Relaxed crystal structures

Mg3MnTe4 (P-4m2), relaxed in r2SCAN+rVV10:
{"group": "P-4m2", "cell": {"a": 4.525, "c": 12.804}, "sites": [["Mg", "1a", 0, 0, 0], ["Mg", "2f", 0.5, 0.5, 0.2535], ["Mn", "1d", 0, 0, 0.5], ["Te", "2g", 0, 0.5, 0.1268], ["Te", "2g", 0, 0.5, 0.6194]]}

MgMnTe2 (P-4m2), relaxed in r2SCAN+rVV10:
{"group": "P-4m2", "cell": {"a": 4.495, "c": 6.363}, "sites": [["Mg", "1a", 0, 0, 0], ["Mn", "1c", 0.5, 0.5, 0.5], ["Te", "2g", 0, 0.5, 0.2576]]}

MgMnTe2 (P-4m2), relaxed in r2SCAN+U:
{"group": "P-4m2", "cell": {"a": 4.555, "c": 6.422}, "sites": [["Mg", "1a", 0, 0, 0], ["Mn", "1c", 0.5, 0.5, 0.5], ["Te", "2g", 0, 0.5, 0.2529]]}

Ba2MnTe3 (Pnma), relaxed in r2SCAN+rVV10:
{"group": "Pnma", "cell": {"a": 9.706, "b": 4.738, "c": 18.955}, "sites": [["Ba", "4c", 0.0806, 0.25, 0.2121], ["Ba", "4c", 0.2481, 0.25, 0.9583], ["Mn", "4c", 0.131, 0.25, 0.6354], ["Te", "4c", 0, 0.25, 0.3993], ["Te", "4c", 0.1858, 0.25, 0.7757], ["Te", "4c", 0.3803, 0.25, 0.5714]]}

Ba (Im-3m), relaxed in r2SCAN+rVV10:
{"group": "Im-3m", "cell": {"a": 5.006}, "sites": [["Ba", "2a", 0, 0, 0]]}

Cd4MnTe5 (I-4), relaxed in r2SCAN+rVV10:
{"group": "I-4", "cell": {"a": 10.23, "c": 6.471}, "sites": [["Cd", "8g", 0.1003, 0.2981, 0.5006], ["Mn", "2a", 0, 0, 0], ["Te", "2c", 0, 0.5, 0.25], ["Te", "8g", 0.0969, 0.8051, 0.7582]]}
